Relaxed structures: Cmc21 Si2N2O(110) on I-42d CuInSe2(101)

3 cells of Si2N2O(110) on 2 of CuInSe2(101), with [1-1-2] along [11-1]; the film is strained by +1.3% and −2.3% in the plane and −0.1% along its normal. The learned potential PET-MAD placed the film on the substrate, for up to three pairs of terminations. DFT then relaxed up to 6 Å on each side of the interface, with the rest of the substrate held and the rest of the film rigid, and the same atoms of each slab alone.

The interface (20 Cu, 20 In, 48 N, 24 O, 40 Se and 48 Si atoms), relaxed in r2SCAN+rVV10:
200
Lattice="-2.893 6.4874 0 -8.6791 -6.4874 0 0 0 57.6" pbc="T T F"
Se -7.071 -4.429 6.983
Se -4.178 2.059 6.983
Cu -8.678 -5.808 7.757
Cu -5.785 0.68 7.757
Cu -8.384 -3.112 8.351
Cu -5.491 3.376 8.351
Se -7.375 -0.758 8.53
Se -1.589 -0.758 8.53
In -8.797 1.386 9.175
In -3.01 1.387 9.175
Se -10.034 -3.203 9.989
Se -7.141 3.284 9.989
In -5.808 -1.179 10.579
In -2.915 5.309 10.579
Se -10.117 0.802 11.38
Se -4.331 0.802 11.38
Cu -8.679 -3.834 11.873
Cu -5.786 2.654 11.873
Se -7.407 -1.889 12.52
Se -4.514 4.598 12.52
Cu -8.679 0.055 13.167
Cu -2.893 0.055 13.167
Se -7.233 1.921 13.658
Se -1.446 1.921 13.658
In -5.786 -2.544 14.462
In -2.893 3.944 14.462
Se -9.951 -0.599 15.109
Se -4.165 -0.599 15.109
In -8.679 -5.142 15.757
In -5.786 1.345 15.757
Se -7.233 -3.12 16.561
Se -4.34 3.367 16.561
Cu -8.679 -1.253 17.052
Cu -2.893 -1.253 17.052
Se -7.407 0.691 17.699
Se -1.621 0.691 17.699
Cu -5.786 -3.852 18.346
Cu -2.893 2.635 18.346
Se -10.126 -1.986 18.837
Se -4.34 -1.986 18.837
In -8.679 -6.451 19.641
In -5.786 0.037 19.641
Se -7.058 -4.506 20.288
Se -4.165 1.981 20.288
In -8.679 -2.562 20.936
In -5.786 3.925 20.936
Se -7.233 -0.54 21.739
Se -1.446 -0.54 21.739
Cu -8.679 1.327 22.23
Cu -2.893 1.327 22.23
Se -4.514 -3.216 22.878
Se -1.621 3.271 22.878
Cu -5.786 -1.272 23.525
Cu -2.893 5.216 23.525
Se -10.126 0.595 24.016
Se -4.34 0.595 24.016
In -8.679 -3.87 24.82
In -5.786 2.617 24.82
Se -7.058 -1.926 25.467
Se -4.165 4.561 25.467
In -8.679 0.018 26.114
In -2.893 0.018 26.114
Se -7.238 2.052 26.9
Se -1.478 2.051 26.905
Cu -5.79 -2.573 27.462
Cu -3.034 3.829 27.476
Se -10.324 -0.724 27.942
Se -4.496 -0.609 28.106
Cu -8.659 -5.223 28.595
Cu -5.881 1.285 28.708
Se -7.082 -3.558 29.297
Se -4.492 3.198 29.316
In -8.443 -1.421 29.653
In -2.686 -1.021 29.964
Se -7.082 0.482 30.592
Se -1.197 0.954 30.649
In -2.789 2.876 31.274
Se -10.44 -1.3 31.353
In -8.904 1.969 31.643
Se -4.282 -0.374 32.14
N -9.599 0.759 33.439
N -3.047 2.673 33.376
Si -5.126 -3.135 33.543
Si -9.885 -0.886 33.539
N -4.802 -1.452 33.582
Si -3.242 1.05 33.727
O -8.667 -1.872 34.001
O -6.739 2.438 34.04
O -1.941 0.19 34.102
N -2.585 5.264 34.536
N -6.419 -3.294 34.706
N -4.528 0.941 34.839
Si -3.088 3.64 34.811
Si -6.908 -4.93 34.925
Si -5.027 -0.658 35.112
Si -7.541 -2.085 35.174
Si -0.716 0.021 35.167
Si -5.61 2.233 35.199
N -8.554 -5.011 35.464
N -6.678 -0.66 35.533
N -4.705 3.657 35.457
O -2.126 2.924 35.931
O -8.912 0.82 36.088
O -4.068 -1.41 36.178
Si -9.336 -3.908 36.548
N -8.324 -2.532 36.641
Si -2.526 -1.752 36.6
N -1.488 -0.401 36.65
Si -7.425 0.46 36.612
N -6.396 1.823 36.67
N -9.474 -4.605 38.122
N -7.527 -0.291 38.148
Si -7.844 -1.969 38.2
Si -1.083 0.201 38.207
Si -5.906 2.366 38.22
N -5.545 4.027 38.157
O -6.565 -2.833 38.728
O -4.636 1.492 38.728
O -2.708 5.817 38.728
N -9.157 -2.151 39.306
N -2.407 0.011 39.306
N -7.228 2.174 39.306
Si -9.621 -3.761 39.629
Si -2.871 -1.598 39.629
Si -7.693 0.564 39.629
Si -5.394 -3.066 39.833
Si -10.215 -0.904 39.833
Si -3.465 1.259 39.833
N -4.506 -1.645 40.158
N -9.328 0.518 40.158
N -2.578 2.68 40.158
O -8.665 -4.481 40.73
O -6.736 -0.156 40.73
O -4.807 4.169 40.73
Si -7.174 -4.862 41.256
N -6.142 -3.507 41.321
N -10.964 -1.345 41.321
Si -5.245 -0.537 41.256
N -4.213 0.817 41.321
Si -3.317 3.788 41.256
N -5.375 -1.256 42.808
N -10.196 0.906 42.808
N -3.446 3.069 42.808
Si -5.686 -2.93 42.873
Si -10.508 -0.768 42.873
Si -3.757 1.394 42.873
O -9.234 -1.636 43.394
O -2.483 0.526 43.394
O -7.305 2.689 43.394
N -7.004 -3.117 43.972
N -5.075 1.208 43.972
N -3.147 5.533 43.972
Si -7.469 -4.726 44.295
Si -5.54 -0.402 44.295
Si -3.611 3.923 44.295
Si -8.062 -1.869 44.499
Si -1.312 0.293 44.499
Si -6.134 2.455 44.499
N -9.104 -4.773 44.823
N -7.175 -0.448 44.823
N -5.247 3.877 44.823
O -4.583 -1.121 45.396
O -9.405 1.041 45.396
O -2.654 3.204 45.396
Si -9.842 -3.663 45.918
Si -3.092 -1.5 45.918
Si -7.913 0.662 45.918
N -8.822 -2.301 45.981
N -2.072 -0.138 45.981
N -6.893 2.024 45.981
N -3.204 -2.225 47.471
Si -8.345 -1.742 47.533
N -8.025 -0.062 47.471
Si -1.595 0.42 47.533
N -1.275 2.1 47.471
Si -6.416 2.583 47.533
O -7.046 -2.61 47.988
O -5.117 1.715 47.988
O -3.188 6.04 47.988
N -9.655 -1.925 48.651
N -2.904 0.238 48.651
N -7.726 2.4 48.651
Si -3.412 -1.362 48.941
Si -8.233 0.8 48.941
Si -1.483 2.963 48.941
Si -5.944 -2.856 49.205
Si -10.765 -0.693 49.205
Si -4.015 1.469 49.205
N -5.055 -1.408 49.43
N -9.876 0.754 49.43
N -3.126 2.917 49.43
O -9.287 -4.349 50.08
O -7.358 -0.024 50.08
O -5.429 4.3 50.08
Si -7.694 -4.428 50.2
Si -5.766 -0.104 50.2
Si -3.837 4.221 50.2
N -6.742 -3.214 50.628
N -4.813 1.111 50.628
N -2.884 5.436 50.628

The strained slab of Cmc21 Si2N2O(110) alone (48 N, 24 O and 48 Si atoms), relaxed in r2SCAN+rVV10:
120
Lattice="-2.893 6.4874 0 -8.6791 -6.4874 0 0 0 30.24" pbc="T T F"
N -4.753 -1.502 6.557
N -9.575 0.66 6.557
N -2.824 2.823 6.557
Si -5.026 -3.023 6.974
Si -9.848 -0.86 6.974
Si -3.097 1.302 6.974
O -8.736 -2.002 7.096
O -1.985 0.16 7.096
O -6.807 2.323 7.096
N -6.479 -3.36 7.736
N -4.55 0.965 7.736
N -2.622 5.29 7.736
Si -6.956 -4.991 7.976
Si -5.027 -0.666 7.976
Si -3.098 3.659 7.976
Si -7.539 -2.105 8.235
Si -0.789 0.057 8.236
Si -5.61 2.22 8.235
N -8.621 -4.981 8.519
N -6.692 -0.657 8.519
N -4.763 3.669 8.519
O -4.114 -1.31 9.203
O -8.936 0.853 9.203
O -2.186 3.015 9.203
Si -9.354 -3.884 9.647
Si -2.604 -1.722 9.647
Si -7.425 0.441 9.647
N -8.309 -2.528 9.708
N -1.558 -0.366 9.708
N -6.38 1.797 9.708
N -9.445 -4.616 11.199
N -7.516 -0.291 11.199
N -5.588 4.034 11.199
Si -7.842 -1.962 11.266
Si -1.092 0.201 11.266
Si -5.914 2.363 11.266
O -6.572 -2.833 11.782
O -4.643 1.492 11.782
O -2.714 5.817 11.782
N -9.164 -2.152 12.36
N -2.413 0.011 12.36
N -7.235 2.173 12.36
Si -9.628 -3.761 12.683
Si -2.878 -1.599 12.683
Si -7.699 0.564 12.683
Si -5.4 -3.067 12.888
Si -10.222 -0.904 12.888
Si -3.471 1.258 12.888
N -4.513 -1.645 13.212
N -9.335 0.517 13.212
N -2.584 2.68 13.212
O -8.671 -4.481 13.784
O -6.742 -0.156 13.784
O -4.814 4.169 13.784
Si -7.181 -4.863 14.31
Si -5.252 -0.538 14.31
Si -3.323 3.787 14.31
N -6.148 -3.508 14.375
N -10.97 -1.345 14.375
N -4.22 0.817 14.375
Si -5.692 -2.931 15.927
N -5.381 -1.256 15.862
Si -10.514 -0.768 15.927
N -10.203 0.906 15.862
Si -3.764 1.394 15.927
N -3.453 3.068 15.862
O -9.24 -1.636 16.448
O -2.49 0.526 16.448
O -7.312 2.689 16.448
N -7.011 -3.117 17.026
N -5.082 1.208 17.026
N -3.153 5.532 17.026
Si -7.475 -4.727 17.349
Si -5.546 -0.402 17.349
Si -3.618 3.923 17.349
Si -8.069 -1.87 17.553
Si -1.319 0.293 17.553
Si -6.14 2.455 17.553
N -9.111 -4.773 17.878
N -7.182 -0.448 17.878
N -5.253 3.877 17.878
O -4.589 -1.122 18.45
O -9.411 1.041 18.45
O -2.661 3.203 18.45
Si -9.849 -3.663 18.972
N -8.829 -2.301 19.035
Si -3.098 -1.5 18.972
N -2.078 -0.139 19.035
Si -7.92 0.662 18.972
N -6.9 2.024 19.035
N -3.21 -2.225 20.525
N -8.032 -0.063 20.525
N -1.282 2.1 20.525
Si -8.351 -1.742 20.587
Si -1.601 0.42 20.587
Si -6.423 2.582 20.587
O -7.052 -2.61 21.042
O -5.123 1.715 21.042
O -3.195 6.04 21.042
N -9.661 -1.925 21.706
N -2.911 0.237 21.706
N -7.733 2.4 21.706
Si -3.418 -1.363 21.995
Si -8.24 0.8 21.995
Si -1.49 2.962 21.995
Si -5.95 -2.856 22.259
Si -10.772 -0.694 22.259
Si -4.021 1.469 22.259
N -5.061 -1.409 22.485
N -9.883 0.754 22.485
N -3.133 2.916 22.485
O -9.293 -4.35 23.134
O -7.365 -0.025 23.134
O -5.436 4.3 23.134
Si -7.701 -4.429 23.254
Si -5.772 -0.104 23.254
Si -3.844 4.221 23.254
N -6.748 -3.214 23.682
N -4.819 1.111 23.682
N -2.891 5.436 23.682

The interface (20 Cu, 20 In, 48 N, 24 O, 40 Se and 48 Si atoms), relaxed in r2SCAN+rVV10:
200
Lattice="-2.893 6.4874 0 -8.6791 -6.4874 0 0 0 57.6" pbc="T T F"
Se -7.294 -0.687 7.157
Se -1.508 -0.687 7.157
Se -9.864 -3.128 8.326
Se -6.971 3.359 8.326
In -8.242 1.174 8.533
In -2.456 1.174 8.533
In -5.763 -1.331 9.1
In -2.87 5.156 9.1
Se -10.252 0.78 10.061
Se -4.465 0.78 10.061
Cu -8.823 -3.772 10.383
Cu -5.93 2.715 10.383
Se -7.387 -1.92 11.095
Se -4.494 4.567 11.095
Cu -8.661 0.029 11.724
Cu -2.875 0.029 11.724
Se -7.245 1.921 12.252
Se -1.458 1.921 12.252
In -5.786 -2.544 13.046
In -2.893 3.944 13.046
Se -9.951 -0.599 13.694
Se -4.165 -0.599 13.694
In -8.679 -5.142 14.341
In -5.786 1.345 14.341
Se -7.233 -3.12 15.145
Se -4.34 3.367 15.145
Cu -8.679 -1.253 15.636
Cu -2.893 -1.253 15.636
Se -7.407 0.691 16.283
Se -1.621 0.691 16.283
Cu -5.786 -3.852 16.931
Cu -2.893 2.635 16.931
Se -10.126 -1.986 17.422
Se -4.34 -1.986 17.422
In -8.679 -6.451 18.225
In -5.786 0.037 18.225
Se -7.058 -4.506 18.873
Se -4.165 1.981 18.873
In -8.679 -2.562 19.52
In -5.786 3.925 19.52
Se -7.233 -0.54 20.324
Se -1.446 -0.54 20.324
Cu -8.679 1.327 20.815
Cu -2.893 1.327 20.815
Se -4.514 -3.216 21.462
Se -1.621 3.271 21.462
Cu -5.786 -1.272 22.109
Cu -2.893 5.216 22.109
Se -10.126 0.595 22.6
Se -4.34 0.595 22.6
In -8.679 -3.87 23.404
In -5.786 2.617 23.404
Se -7.058 -1.926 24.051
Se -4.165 4.561 24.051
In -8.679 0.018 24.699
In -2.893 0.018 24.699
Se -7.233 2.041 25.503
Se -1.446 2.041 25.503
Cu -5.786 -2.58 25.994
Cu -2.893 3.907 25.994
Se -10.3 -0.636 26.641
Se -4.514 -0.636 26.641
Cu -8.744 -5.238 27.335
Cu -5.784 1.327 27.325
Se -7.214 -3.406 27.685
Se -4.313 3.2 27.81
In -8.774 -1.497 28.533
In -2.785 -1.168 28.537
Se -7.094 0.344 29.175
Se -1.26 0.802 29.391
In -5.554 -3.987 29.66
In -2.945 2.72 30.044
Se -4.239 -1.932 30.564
Se -10.413 -1.45 30.625
Se -4.896 1.399 31.161
Se -7.572 -3.739 31.269
Cu -6.205 -0.64 31.303
Cu -8.713 -5.905 31.57
Cu -8.494 -1.293 31.901
Cu -5.539 3.783 31.972
N -6.876 -1.231 33.105
Si -6.975 -2.923 33.35
Si -4.863 1.595 33.429
N -8.493 -5.666 33.453
N -4.53 3.232 33.505
Si -3.068 5.743 33.725
O -5.656 -3.714 33.852
O -10.554 -1.796 33.938
O -3.75 0.511 33.929
N -6.343 1.269 34.319
N -8.259 -3.117 34.489
Si -6.857 -0.351 34.601
N -1.522 -0.901 34.709
Si -8.751 -4.72 34.823
Si -9.307 -1.873 35.029
Si -7.387 2.5 34.968
Si -4.875 3.961 34.968
Si -2.615 0.365 35.081
N -8.481 -0.392 35.258
N -3.644 -2.568 35.373
N -1.727 1.79 35.352
O -5.879 -1.083 35.707
O -7.818 -5.389 35.994
O -3.971 3.272 36.136
Si -4.445 -1.438 36.403
Si -9.191 0.694 36.419
N -10.067 -2.261 36.515
N -3.415 -0.073 36.529
N -8.131 2.032 36.461
Si -2.436 2.877 36.487
N -4.569 -2.164 37.964
N -9.295 -0.016 37.987
N -2.523 2.128 38.02
Si -7.717 2.629 38.032
Si -9.631 -1.682 38.068
Si -2.893 0.469 38.07
O -8.368 -2.561 38.576
O -1.618 -0.398 38.576
O -6.44 1.764 38.576
N -6.139 -4.042 39.154
N -4.21 0.283 39.154
N -2.281 4.608 39.154
Si -4.675 -1.326 39.477
Si -9.496 0.836 39.477
Si -2.746 2.999 39.477
Si -7.197 -2.794 39.681
Si -5.268 1.531 39.681
Si -3.34 5.856 39.681
N -8.239 -5.697 40.005
N -6.31 -1.372 40.005
N -4.381 2.952 40.005
O -3.717 -2.046 40.577
O -8.539 0.116 40.577
O -1.789 2.279 40.577
Si -8.978 -4.59 41.104
Si -7.049 -0.265 41.104
Si -5.12 4.06 41.104
N -7.945 -3.235 41.169
N -6.017 1.09 41.169
N -4.088 5.414 41.169
N -9.107 -5.309 42.655
Si -7.489 -2.658 42.72
N -7.178 -0.984 42.655
Si -0.739 -0.496 42.72
Si -5.561 1.666 42.72
N -5.249 3.341 42.655
O -6.215 -3.526 43.242
O -4.287 0.799 43.242
O -2.358 5.123 43.242
N -8.807 -2.845 43.82
N -2.057 -0.682 43.82
N -6.879 1.48 43.82
Si -9.272 -4.454 44.142
Si -7.343 -0.13 44.142
Si -5.415 4.195 44.142
Si -5.044 -3.76 44.347
Si -9.866 -1.597 44.347
Si -3.115 0.565 44.347
N -4.157 -2.338 44.671
N -8.979 -0.176 44.671
N -2.228 1.987 44.671
O -8.315 -5.174 45.243
O -6.386 -0.849 45.243
O -4.457 3.476 45.243
N -5.804 -4.191 45.828
N -10.625 -2.029 45.828
Si -4.895 -1.228 45.765
N -3.875 0.134 45.828
Si -9.717 0.935 45.765
Si -2.966 3.097 45.765
N -5.007 -1.953 47.318
N -9.829 0.21 47.318
N -3.078 2.372 47.318
Si -5.326 -3.632 47.381
Si -10.148 -1.47 47.381
Si -3.398 0.692 47.381
O -8.849 -2.337 47.835
O -2.099 -0.175 47.835
O -6.92 1.987 47.835
N -6.636 -3.815 48.499
N -4.708 0.51 48.499
N -2.779 4.835 48.499
Si -5.215 -1.09 48.788
Si -10.037 1.072 48.788
Si -3.286 3.235 48.788
Si -7.747 -2.584 49.052
Si -0.997 -0.421 49.052
Si -5.818 1.741 49.052
N -8.787 -5.461 49.278
N -6.858 -1.136 49.278
N -4.929 3.189 49.278
O -4.34 -1.915 49.928
O -9.162 0.248 49.928
O -2.411 2.41 49.928
Si -9.498 -4.156 50.047
Si -2.747 -1.994 50.047
Si -7.569 0.169 50.047
N -8.545 -2.942 50.476
N -1.795 -0.779 50.476
N -6.616 1.383 50.476
